Relaxed structures from a DFT study of randomly placed interstitial N atoms in Cu (Fm-3m); 5.8 per 100 lattice sites

They can include metastable forms, forms that only their symmetry keeps from distorting, and reference structures, such as a clean host or a free molecule. Many lattices were held, and may come from another functional. Learned potentials proposed many of the starting structures, and made any amorphous part.

A periodic cell (208 Cu and 12 N atoms), relaxed in PBEsol with the lattice free:
220
Lattice="3.623 -9.0796 9.0416 3.6219 -7.2631 -10.849 12.6794 5.4481 0.0006" pbc="T T T"
Cu 10.849 -5.496 -9.067
Cu 8.941 -3.657 -9.067
Cu 16.285 -3.562 -9.056
Cu 5.371 -7.205 -9.026
Cu 7.204 -5.449 -9.048
N 10.855 -3.574 -8.997
Cu 12.777 -3.577 -9.028
Cu 14.502 -1.772 -9.044
Cu 16.336 -5.364 -7.342
Cu 5.407 -8.993 -7.22
Cu 8.946 -8.941 -7.216
Cu 3.608 -7.215 -7.226
Cu 7.196 -7.189 -7.203
Cu 10.844 -7.128 -7.198
Cu 9.023 -5.454 -7.196
Cu 5.391 -5.44 -7.226
Cu 12.67 -5.407 -7.187
Cu 7.217 -3.758 -7.221
Cu 14.491 -3.558 -7.227
Cu 12.708 -1.754 -7.205
Cu 14.488 0.017 -7.233
Cu 10.866 -3.616 -7.075
Cu 5.527 -10.88 -5.367
Cu 7.211 -9.03 -5.39
Cu 12.676 -7.262 -5.362
Cu 5.411 -7.224 -5.398
Cu 9.028 -7.236 -5.381
Cu 3.61 -5.436 -5.417
Cu 7.208 -5.449 -5.397
Cu 10.868 -5.448 -5.395
Cu 14.381 -5.424 -5.397
N 16.29 -5.446 -5.435
Cu 5.394 -3.655 -5.406
Cu 9.024 -3.646 -5.402
Cu 12.716 -3.581 -5.417
Cu 16.292 -3.507 -5.411
Cu 14.493 -1.761 -5.416
Cu 10.905 -1.75 -5.414
Cu 12.691 0.044 -5.42
Cu 14.491 1.804 -5.424
Cu 9.022 -10.906 -5.3
Cu 10.877 -9.086 -5.305
Cu 16.286 -7.365 -5.332
Cu 7.246 -1.832 -5.324
Cu 10.869 -3.601 -3.781
Cu 9.037 -12.731 -3.585
Cu 7.23 -10.893 -3.58
Cu 10.857 -10.913 -3.581
Cu 14.506 -10.908 -3.594
Cu 5.434 -9.059 -3.6
Cu 9.027 -9.082 -3.601
Cu 12.687 -9.102 -3.582
Cu 16.306 -9.107 -3.556
Cu 7.222 -7.266 -3.618
Cu 10.855 -7.301 -3.623
Cu 14.479 -7.286 -3.578
Cu 3.615 -7.238 -3.613
Cu 9.018 -5.473 -3.644
Cu 12.694 -5.462 -3.62
Cu 5.42 -5.442 -3.621
Cu 3.61 -3.65 -3.628
Cu 7.223 -3.64 -3.615
Cu 14.503 -3.603 -3.612
Cu 5.425 -1.851 -3.603
Cu 9.056 -1.773 -3.636
Cu 12.718 -1.762 -3.645
Cu 7.261 -0.011 -3.586
Cu 10.896 0.047 -3.624
Cu 14.494 0.023 -3.623
Cu 12.686 1.83 -3.622
Cu 18.133 -7.282 -3.549
Cu 16.309 -5.453 -3.506
Cu 14.505 -12.698 -1.893
Cu 5.434 -7.273 -1.859
Cu 9.013 -7.302 -1.852
Cu 10.853 -5.565 -1.937
Cu 3.635 -5.449 -1.859
Cu 8.956 -3.626 -1.87
N 10.882 -3.575 -1.886
Cu 12.799 -3.626 -1.855
Cu 3.615 -1.833 -1.919
Cu 10.868 -1.677 -1.851
Cu 9.027 -14.518 -1.807
Cu 7.235 -12.718 -1.805
Cu 10.838 -12.727 -1.828
Cu 5.429 -10.905 -1.795
Cu 9.027 -10.915 -1.837
Cu 12.676 -10.89 -1.831
Cu 16.331 -10.877 -1.81
Cu 19.909 -10.869 -1.816
Cu 7.224 -9.102 -1.826
Cu 10.854 -9.105 -1.849
Cu 14.507 -9.077 -1.816
Cu 18.12 -9.084 -1.801
Cu 12.704 -7.297 -1.838
Cu 16.314 -7.284 -1.801
Cu 7.227 -5.464 -1.848
Cu 14.511 -5.474 -1.808
Cu 5.449 -3.655 -1.846
Cu 1.796 -3.632 -1.849
Cu 16.303 -3.637 -1.825
Cu 7.244 -1.803 -1.839
Cu 14.504 -1.794 -1.846
Cu 5.437 0.005 -1.821
Cu 9.051 0.037 -1.831
Cu 12.7 0.037 -1.838
Cu 10.886 1.836 -1.823
Cu 12.67 3.629 -1.812
Cu 10.844 -10.898 -0.134
Cu 9.011 -9.121 -0.063
Cu 10.858 -7.404 -0.066
Cu 3.64 -7.275 -0.149
Cu 7.226 -7.304 -0.063
Cu 5.465 -5.464 -0.068
Cu 3.629 -3.721 -0.07
Cu 12.694 -1.802 -0.059
Cu 10.862 0.036 -0.104
Cu 14.487 0.019 -0.077
Cu 7.227 -14.512 -0.003
Cu 9.016 -12.736 -0.028
Cu 7.223 -10.927 -0.026
Cu 14.521 -10.747 0.002
Cu 5.443 -9.12 -0.047
Cu 12.705 -9.062 -0.035
Cu 16.335 -9.054 -0.003
Cu 14.527 -7.291 -0.007
Cu 18.113 -7.272 -0.014
Cu 8.952 -5.477 -0.037
N 10.875 -5.503 0.049
Cu 12.798 -5.501 0.003
Cu 16.31 -5.487 -0.02
Cu 14.503 -3.666 -0.036
Cu 7.249 -3.638 -0.047
Cu 1.692 -1.781 -0.018
N 3.606 -1.799 0
Cu 5.531 -1.806 -0.033
Cu 9.025 -1.8 -0.037
Cu 7.24 0.023 -0.047
Cu 3.605 0.123 -0.004
Cu 5.419 1.824 -0.041
Cu 9.063 1.849 -0.049
Cu 12.687 1.855 -0.04
Cu 10.883 3.656 -0.016
Cu 10.861 -3.525 0.073
Cu 9.007 -7.334 1.685
Cu 3.608 -5.379 1.744
Cu 5.446 -3.669 1.696
Cu 7.268 -1.803 1.705
Cu 14.381 -1.849 1.681
Cu 12.778 0.056 1.735
Cu 7.212 -12.74 1.806
Cu 5.443 -10.938 1.795
Cu 8.943 -10.95 1.791
N 10.874 -10.924 1.786
Cu 12.79 -10.832 1.846
Cu 7.22 -9.148 1.774
Cu 10.902 -9.001 1.8
Cu 14.536 -9.027 1.818
N 3.671 -7.302 1.762
Cu 5.568 -7.305 1.777
Cu 12.732 -7.284 1.821
Cu 16.33 -7.26 1.803
Cu 7.261 -5.468 1.765
Cu 14.522 -5.483 1.806
Cu 16.34 -3.771 1.775
Cu 9.068 -3.654 1.804
Cu 12.688 -3.671 1.812
Cu 1.805 -3.59 1.765
Cu 10.878 -1.887 1.82
N 10.867 0.041 1.836
Cu 5.423 0.063 1.791
Cu 8.957 0.053 1.776
Cu 10.87 1.953 1.807
Cu 10.909 -5.467 1.945
Cu 3.566 -1.714 1.903
Cu 7.213 -10.937 3.627
Cu 9.019 -9.232 3.646
Cu 5.446 -9.142 3.637
N 9.099 -7.338 3.603
Cu 14.516 -7.244 3.628
Cu 16.325 -5.479 3.62
Cu 14.498 -3.757 3.646
N 5.393 -3.674 3.614
Cu 7.361 -3.746 3.642
Cu 3.496 -3.591 3.611
N 7.316 -1.764 3.62
Cu 14.482 0.087 3.617
Cu 12.733 -9.05 3.654
Cu 3.725 -7.307 3.746
Cu 7.167 -7.314 3.651
Cu 11.006 -7.274 3.669
Cu 5.469 -5.566 3.669
Cu 12.72 -5.47 3.663
Cu 9.081 -5.416 3.666
Cu 10.876 -3.686 3.677
Cu 9.207 -1.862 3.685
Cu 12.531 -1.87 3.677
N 14.418 -1.822 3.672
Cu 10.848 0.006 3.751
Cu 5.422 -10.913 5.415
Cu 7.221 -9.11 5.448
Cu 5.449 -7.3 5.492
Cu 9.048 -7.274 5.542
Cu 12.714 -7.258 5.453
Cu 3.624 -5.457 5.497
Cu 7.248 -5.463 5.507
Cu 14.511 -5.467 5.451
Cu 10.905 -5.446 5.476
Cu 9.08 -3.67 5.5
Cu 12.682 -3.669 5.487
Cu 16.32 -3.684 5.471
Cu 10.868 -1.856 5.522
Cu 14.506 -1.838 5.578
Cu 5.415 -9.071 7.229
Cu 10.882 -7.257 7.233
Cu 12.711 -5.447 7.235
Cu 3.632 -7.275 7.265
Cu 7.229 -7.262 7.252
Cu 9.057 -5.452 7.254
Cu 14.501 -3.649 7.263

A periodic cell (208 Cu and 12 N atoms), relaxed in PBEsol with the lattice free:
220
Lattice="3.6367 -7.2196 -10.8848 -10.8728 3.6105 -7.2445 7.2593 10.8351 -3.6366" pbc="T T T"
Cu 0.062 5.487 -19.962
Cu -1.896 3.622 -19.926
Cu -3.61 -0.02 -18.266
Cu -5.42 -1.841 -18.176
Cu 1.848 5.441 -18.155
Cu -1.787 1.796 -18.144
Cu -3.624 3.62 -18.121
Cu 0.005 3.625 -18.06
Cu -1.803 5.414 -18.1
Cu 0.04 7.187 -18.121
Cu 5.458 3.747 -16.464
N -3.562 0.006 -16.358
Cu 3.535 1.759 -16.395
Cu 1.849 3.632 -16.431
Cu 3.63 5.48 -16.374
Cu -5.408 -3.626 -16.343
Cu -3.613 -1.915 -16.346
Cu -7.142 -1.848 -16.314
Cu -5.485 0.007 -16.335
Cu -1.656 -0.01 -16.341
Cu 0.033 1.802 -16.349
Cu -3.611 1.925 -16.325
Cu -1.798 3.631 -16.325
Cu -3.604 5.392 -16.31
Cu 0.016 5.442 -16.319
Cu -1.79 7.181 -16.288
Cu 1.841 7.223 -16.329
Cu 0.03 8.925 -16.313
Cu 0.003 -3.6 -14.563
Cu -7.184 0.041 -14.577
Cu 7.392 3.584 -14.56
Cu -3.615 -3.617 -14.527
Cu -5.412 -1.85 -14.507
Cu -1.789 -1.837 -14.54
Cu 1.829 -1.798 -14.544
Cu 0.027 -0.013 -14.53
Cu 3.615 -0.048 -14.499
Cu 1.832 1.696 -14.53
Cu -1.793 1.822 -14.519
Cu -5.402 1.882 -14.496
Cu -3.592 3.631 -14.494
Cu -0.109 3.625 -14.52
N 1.801 3.619 -14.496
Cu 3.651 3.663 -14.471
N 5.504 3.704 -14.452
Cu -5.392 5.404 -14.504
Cu -1.806 5.419 -14.493
Cu 1.823 5.543 -14.479
Cu 5.433 5.603 -14.522
Cu -3.573 7.179 -14.524
Cu 0.004 7.216 -14.483
Cu 3.595 7.255 -14.483
Cu -1.769 9.007 -14.508
Cu 1.808 8.994 -14.475
Cu -3.621 0.014 -14.442
Cu 5.441 1.694 -14.399
Cu 1.818 -3.609 -12.856
Cu 0.019 -5.396 -12.787
Cu 0.016 -1.801 -12.773
Cu -1.785 -0.009 -12.815
Cu -1.815 -3.594 -12.75
Cu -3.634 -1.828 -12.712
Cu 3.662 -1.802 -12.721
Cu 7.243 -1.813 -12.695
N -7.248 0.022 -12.666
Cu -5.333 0.012 -12.696
Cu 1.854 0.01 -12.732
Cu 5.452 -0.032 -12.664
Cu -3.622 1.843 -12.688
Cu 0.008 1.824 -12.72
Cu 3.643 1.772 -12.655
Cu 7.266 1.781 -12.658
Cu -7.213 1.949 -12.662
Cu 9.087 3.484 -12.7
Cu -1.812 3.627 -12.696
Cu -5.395 3.653 -12.675
Cu -3.591 5.403 -12.689
Cu -0.002 5.424 -12.676
N 9.064 5.384 -12.666
Cu -5.396 7.086 -12.656
Cu -1.777 7.19 -12.694
Cu 1.804 7.241 -12.656
Cu -3.456 9.005 -12.724
Cu 0.006 9.015 -12.664
Cu -1.752 10.852 -12.716
Cu 1.818 3.606 -12.569
Cu 7.152 5.445 -12.617
Cu 3.624 5.468 -12.613
Cu 5.406 7.252 -12.641
Cu 3.581 9.023 -12.636
Cu 5.45 3.605 -12.541
Cu 1.859 -5.523 -11.017
Cu 0.112 0.02 -10.992
Cu -3.539 10.858 -11.01
Cu -0.079 -3.551 -10.903
N 1.821 -3.556 -10.948
Cu 3.741 -3.617 -10.938
Cu -1.867 -1.904 -10.888
Cu 5.449 -1.789 -10.902
Cu 1.889 -1.673 -10.919
N -1.859 0.003 -10.907
Cu 3.686 0.024 -10.884
Cu -9.042 1.835 -10.862
Cu 1.851 1.813 -10.876
Cu 5.456 1.798 -10.862
Cu -1.84 1.922 -10.885
Cu -7.236 3.639 -10.854
Cu -3.623 3.639 -10.868
Cu -0.005 3.623 -10.877
Cu -5.416 5.392 -10.851
Cu -1.808 5.393 -10.889
Cu 1.796 5.423 -10.881
Cu -3.576 7.166 -10.87
Cu -0.009 7.192 -10.883
Cu 3.613 7.246 -10.866
Cu -1.759 8.996 -10.892
Cu 1.79 9.028 -10.867
Cu 0.02 10.86 -10.904
Cu -1.772 12.67 -10.93
Cu -7.204 0.002 -10.756
Cu -3.759 -0.007 -10.812
Cu -5.422 1.862 -10.842
Cu 3.63 3.591 -10.847
Cu 7.27 3.576 -10.827
Cu 5.436 5.426 -10.834
Cu 9.067 5.382 -10.766
Cu 7.232 7.248 -10.83
Cu -5.443 8.981 -10.74
Cu 3.618 5.42 -9.178
Cu 3.688 -1.753 -9.056
Cu 1.96 0.024 -9.05
Cu 5.459 0.027 -9.069
Cu -7.226 1.837 -9.056
Cu 3.669 1.801 -9.064
Cu -9.049 3.614 -9.091
Cu -5.422 3.628 -9.053
Cu -1.833 3.63 -9.054
Cu 1.807 3.6 -9.087
Cu 5.479 3.574 -9.087
Cu -7.237 5.384 -9.071
Cu -3.605 5.413 -9.056
Cu -0.026 5.383 -9.085
Cu 7.287 5.4 -9.064
Cu -5.419 7.165 -9.052
Cu -1.787 7.173 -9.08
Cu 1.767 7.213 -9.114
Cu 5.471 7.253 -9.086
Cu 8.974 7.252 -9.063
Cu -3.592 8.875 -9.061
Cu -0.002 9.013 -9.112
Cu 3.618 9.061 -9.107
N -3.617 10.781 -9.103
Cu -1.689 10.84 -9.108
Cu 1.786 10.867 -9.106
Cu 0.019 12.673 -9.109
Cu 1.825 -3.473 -8.953
Cu -0.042 -1.875 -8.98
Cu -5.456 0.004 -9.011
N 0.061 0.03 -9.005
Cu -3.662 1.844 -9.032
Cu -0.001 1.933 -9.039
Cu -1.932 0.014 -8.918
Cu 5.554 5.401 -7.371
Cu 1.79 9.045 -7.414
Cu -5.434 1.83 -7.253
Cu 3.626 3.485 -7.275
Cu -10.837 3.585 -7.294
Cu -7.24 3.604 -7.279
Cu -5.416 5.383 -7.266
Cu 1.663 5.39 -7.274
N 3.556 5.406 -7.269
Cu -3.589 7.18 -7.258
Cu -0.052 7.186 -7.298
Cu 3.634 7.317 -7.348
Cu 7.289 7.252 -7.269
Cu -1.802 9.007 -7.289
Cu 5.459 9.054 -7.308
Cu -0.004 10.876 -7.312
Cu 3.637 10.863 -7.328
Cu -1.855 -1.803 -7.193
Cu 1.835 -1.739 -7.2
Cu -3.68 0.024 -7.208
Cu 3.665 0.05 -7.233
Cu -1.855 1.848 -7.208
Cu 1.82 1.816 -7.225
Cu -3.618 3.625 -7.245
Cu -0.034 3.601 -7.231
Cu -1.805 5.389 -7.248
Cu -0.015 0.032 -7.098
Cu -5.433 3.605 -5.47
Cu -3.604 5.39 -5.458
Cu -1.834 7.186 -5.459
Cu 5.485 7.313 -5.466
N 1.816 8.983 -5.507
Cu 3.731 9.011 -5.495
Cu 7.291 9.056 -5.505
Cu 5.476 10.812 -5.528
Cu -0.001 -1.783 -5.409
Cu -1.831 0.02 -5.43
Cu 1.828 0.036 -5.407
Cu -3.642 1.821 -5.448
Cu -0.004 1.831 -5.418
Cu 3.635 1.789 -5.417
Cu -1.821 3.605 -5.423
Cu 1.789 3.572 -5.414
Cu -0.038 5.38 -5.437
N 5.516 5.398 -5.386
Cu 1.761 7.089 -5.416
Cu 3.531 5.369 -5.3
Cu 0.019 0.011 -3.665
Cu -1.81 1.79 -3.663
Cu -5.443 1.85 -3.685
Cu 5.471 9.023 -3.663
Cu 1.821 1.81 -3.627
Cu 0.001 3.604 -3.643
Cu 3.617 3.553 -3.576
Cu 1.777 5.378 -3.59
Cu 3.624 7.21 -3.589
Cu 0.033 1.776 -1.877
Cu 1.817 3.593 -1.839

A periodic cell (208 Cu and 12 N atoms), relaxed in PBEsol with the lattice free:
220
Lattice="-0.0171 7.25 10.8293 0.0079 -10.8776 7.2213 14.5347 -0.0177 -0.0109" pbc="T T T"
Cu 3.642 -0.003 0.009
Cu 0.012 0.005 0.093
Cu 0.026 -1.852 1.734
Cu 7.261 -1.865 1.775
Cu 3.64 -1.817 1.77
Cu 1.834 0.019 1.786
Cu 5.429 -0.017 1.765
Cu 9.089 -0.028 1.782
Cu 12.727 0.017 1.805
Cu 10.9 -1.84 1.885
Cu 3.632 -3.656 3.493
Cu 5.448 -1.829 3.49
N 7.249 1.731 3.543
Cu 12.7 -5.459 3.629
Cu 9.088 -5.43 3.597
Cu 14.522 -3.76 3.6
Cu 7.304 -3.665 3.568
Cu 10.889 -3.671 3.611
Cu 9.125 -1.876 3.595
Cu 1.91 -1.792 3.566
Cu 12.614 -1.845 3.623
Cu 7.319 -0.163 3.576
Cu 3.598 0.029 3.58
Cu 10.912 -0.021 3.611
Cu 0.002 0.107 3.622
Cu 1.824 1.827 3.601
Cu 5.327 1.802 3.564
Cu 9.183 1.772 3.566
Cu 12.717 1.792 3.61
N 14.532 -1.841 3.656
Cu 1.824 -7.243 5.443
Cu 5.46 -7.238 5.437
Cu 9.101 -7.227 5.433
Cu 12.695 -7.243 5.426
Cu 3.651 -5.564 5.428
Cu 14.513 -5.479 5.422
Cu 7.31 -5.45 5.426
Cu 10.883 -5.446 5.408
N 3.566 -3.663 5.403
Cu 5.563 -3.747 5.404
Cu 9.113 -3.656 5.422
Cu 12.688 -3.649 5.426
Cu 7.424 -1.862 5.425
N 5.53 -1.763 5.405
Cu 10.897 -1.833 5.426
Cu 9.137 -0.04 5.428
Cu 12.711 -0.001 5.431
Cu 1.787 0.051 5.443
Cu 0.009 1.833 5.42
Cu 3.578 1.829 5.423
Cu 10.935 1.771 5.384
Cu 1.819 3.616 5.415
Cu 5.296 3.626 5.425
Cu 12.743 3.581 5.401
Cu 1.676 -3.656 5.467
Cu 3.527 -1.684 5.452
Cu 5.369 0.124 5.456
Cu 7.268 1.684 5.522
Cu 14.507 -1.815 5.565
Cu 12.696 -5.454 7.112
Cu 10.907 -10.794 7.215
Cu 1.838 -9.051 7.233
Cu 5.428 -9.065 7.216
Cu 9.104 -9.054 7.216
Cu 12.719 -9.06 7.218
Cu 0.019 -7.251 7.228
Cu 3.638 -7.264 7.227
Cu 10.885 -7.269 7.213
Cu 7.271 -7.223 7.221
Cu 1.816 -5.471 7.239
Cu 5.477 -5.458 7.24
Cu 9.085 -5.444 7.213
Cu 14.513 -3.652 7.241
Cu 7.299 -3.635 7.243
Cu 10.88 -3.611 7.201
Cu 9.107 -1.819 7.236
Cu 12.688 -1.806 7.228
Cu 0 0.038 7.24
Cu 10.916 -0.024 7.209
Cu 9.106 1.683 7.245
Cu 1.805 1.826 7.227
Cu 12.743 1.774 7.202
Cu 0.016 3.596 7.213
Cu 3.603 3.607 7.243
Cu 11.036 3.565 7.193
Cu 3.629 -3.643 7.325
Cu 1.796 -1.785 7.28
Cu 5.466 -1.801 7.33
Cu 3.587 0.04 7.267
Cu 7.278 -0.028 7.279
Cu 5.398 1.808 7.284
N 9.14 3.603 7.283
Cu 7.134 3.617 7.374
Cu 7.263 -9.065 8.865
Cu 10.936 5.424 8.887
Cu 0.023 -9.063 9.026
Cu 3.624 -9.065 8.998
Cu 10.919 -9.082 9.013
Cu 12.738 -7.372 9.02
Cu 1.835 -7.272 9.012
Cu 5.412 -7.234 8.982
Cu 9.102 -7.245 8.992
Cu 0.111 -5.457 9.034
Cu 3.627 -5.456 9.021
Cu 7.273 -5.402 8.984
Cu 10.792 -5.435 9.012
N 12.713 -5.447 9.022
Cu 1.823 -3.637 9.023
Cu 5.452 -3.636 9.024
Cu 9.081 -3.604 9.006
Cu 12.692 -3.536 9.013
Cu 3.642 -1.803 9.021
Cu 7.27 -1.824 9.042
Cu 10.878 -1.794 9.014
Cu 14.522 -1.805 8.979
Cu 1.808 0.034 9.019
Cu 5.432 0.003 9.04
Cu 9.08 -0.03 9.03
Cu 12.716 0.011 8.993
Cu 0.009 1.816 9.018
Cu 3.609 1.813 9.046
Cu 10.921 1.757 9.025
Cu 1.823 3.597 9.031
Cu 12.757 3.559 8.993
Cu 0.019 5.318 9.007
Cu 3.623 5.409 9.048
Cu 7.226 1.764 9.062
Cu 5.386 3.615 9.083
Cu 7.197 5.443 9.07
Cu 9.036 3.566 9.168
Cu 7.242 -7.155 10.675
Cu 1.819 -1.798 10.691
Cu 12.705 -1.786 10.697
Cu 0.037 -7.298 10.835
Cu 3.611 -7.258 10.808
Cu 10.925 -7.282 10.8
Cu 1.841 -5.479 10.811
Cu 5.409 -5.426 10.786
Cu 9.086 -5.409 10.793
Cu 0.029 -3.645 10.791
Cu 3.644 -3.648 10.787
Cu 7.255 -3.621 10.787
Cu 10.855 -3.62 10.818
Cu 5.453 -1.815 10.784
Cu 9.057 -1.811 10.802
Cu 3.641 0.017 10.796
Cu 7.251 -0.003 10.808
Cu 10.869 0.019 10.807
Cu 0 0.052 10.78
Cu 1.821 1.817 10.815
Cu 5.427 1.804 10.825
Cu 9.055 1.76 10.846
Cu 12.725 1.784 10.802
Cu 10.907 3.476 10.831
Cu 0.016 3.589 10.821
Cu 3.613 3.611 10.839
Cu 7.216 3.589 10.838
Cu 1.828 5.411 10.834
Cu 5.425 5.425 10.842
Cu 8.964 5.43 10.83
N 10.892 5.4 10.794
Cu 12.808 5.374 10.836
Cu 7.227 7.226 10.821
Cu 12.732 -5.493 10.929
Cu 9.196 -7.24 12.526
Cu 7.242 -1.821 12.513
N 7.204 -7.217 12.634
Cu 0.041 -5.501 12.611
Cu 3.622 -5.458 12.622
Cu 10.903 -5.438 12.617
Cu 7.236 -5.321 12.587
Cu 1.844 -3.751 12.604
Cu 12.723 -3.745 12.611
Cu 5.421 -3.64 12.599
Cu 9.063 -3.623 12.609
Cu -0.002 -1.799 12.617
N 1.845 -1.818 12.627
Cu 3.754 -1.813 12.584
Cu 10.767 -1.794 12.597
N 12.682 -1.833 12.618
Cu 5.443 0.012 12.598
Cu 9.058 0.004 12.619
Cu 1.821 0.115 12.614
Cu 12.702 0.11 12.623
Cu -0.003 1.82 12.625
Cu 3.64 1.804 12.606
Cu 7.25 1.81 12.61
Cu 10.865 1.787 12.643
Cu 12.702 3.539 12.635
Cu 1.82 3.586 12.601
Cu 5.432 3.604 12.603
Cu 9.06 3.584 12.616
Cu 0.032 -3.7 14.323
Cu 1.852 -5.49 14.436
Cu 12.746 -5.494 14.383
Cu 9.07 -5.353 14.445
Cu 3.641 -3.655 14.445
Cu 10.878 -3.619 14.413
N 7.25 -1.788 14.434
Cu 3.644 0.014 14.433
Cu 7.261 0.119 14.441
Cu 1.799 1.791 14.438
Cu 5.454 1.798 14.398
Cu 5.395 -5.442 14.468
Cu 7.213 -3.717 14.478
Cu 1.855 -1.778 14.548
Cu 5.338 -1.815 14.464
Cu 9.162 -1.805 14.458
Cu 12.662 -1.754 14.534
Cu 10.858 0.025 14.453
Cu -0.012 0.058 14.475
N 0.008 -3.627 16.224
Cu 12.622 -3.61 16.212
Cu 14.52 -1.717 16.248
Cu 1.933 -3.635 16.261
Cu 5.393 -3.645 16.277
Cu 9.067 -3.625 16.252
Cu 3.633 -1.79 16.275
Cu 10.874 -1.79 16.263
Cu 7.246 -1.805 16.369
